Relaxed surfaces of ZrBr3 (P63/mcm)

Miller indices refer to the conventional cell with roughly a = 7.0 Å, c = 6.2 Å. A slab's termination, or an adsorbate's site, needn't be the most stable one. Unless it was free, the lattice is the bulk crystal's, which may come from another functional.

A (10-10) slab with H added as an adsorbate (12 Br, 1 H and 4 Zr atoms), relaxed in RPBE with the first 10 atoms held:
17
Lattice="6.2016 0 0 0 6.7489 0 0 0 24.677" pbc="T T F"
Br 1.55 1.085 5.223
Br 4.651 5.664 5.223
Zr 0 0 7.186
Zr 3.101 0 7.186
Br 4.651 2.212 7.185
Br 1.55 4.537 7.185
Br 1.55 1.085 9.149
Br 4.651 5.664 9.149
Br 4.651 2.289 13.028
Br 1.55 4.46 13.028
Br 1.55 1.136 14.008
Br 4.651 5.39 14.878
Zr 0.092 3.229 15.014
Zr 3.009 3.229 15.014
H 1.55 2.514 16.128
Br 1.55 4.998 16.59
Br 4.651 2.166 16.926

A (10-10) slab with OH added as an adsorbate (12 Br, 1 H, 1 O and 4 Zr atoms), relaxed in RPBE with the first 10 atoms held:
18
Lattice="6.2016 0 0 0 6.7489 0 0 0 24.677" pbc="T T F"
Br 1.55 1.085 5.223
Br 4.651 5.664 5.223
Zr 0 0 7.186
Zr 3.101 0 7.186
Br 4.651 2.212 7.185
Br 1.55 4.537 7.185
Br 1.55 1.085 9.149
Br 4.651 5.664 9.149
Br 4.651 2.289 13.028
Br 1.55 4.46 13.028
Br 4.651 5.592 13.747
Br 1.55 1.437 14.901
Zr 3.191 3.587 15.018
Zr 6.111 3.587 15.018
O 4.651 4.475 16.385
H 4.651 5.449 16.419
Br 4.651 1.69 16.505
Br 1.55 4.714 16.881

A (10-10) slab (12 Br and 4 Zr atoms), relaxed in RPBE with the first 10 atoms held:
16
Lattice="6.2016 0 0 0 6.7489 0 0 0 24.677" pbc="T T F"
Br 1.55 1.085 5.223
Br 4.651 5.664 5.223
Zr 0 0 7.186
Zr 3.101 0 7.186
Br 4.651 2.212 7.185
Br 1.55 4.537 7.185
Br 1.55 1.085 9.149
Br 4.651 5.664 9.149
Br 4.651 2.289 13.028
Br 1.55 4.46 13.028
Br 1.55 1.166 14.991
Zr 3.102 3.377 14.99
Zr 6.201 3.377 14.99
Br 4.651 5.59 14.977
Br 1.55 4.473 16.946
Br 4.651 2.294 16.952
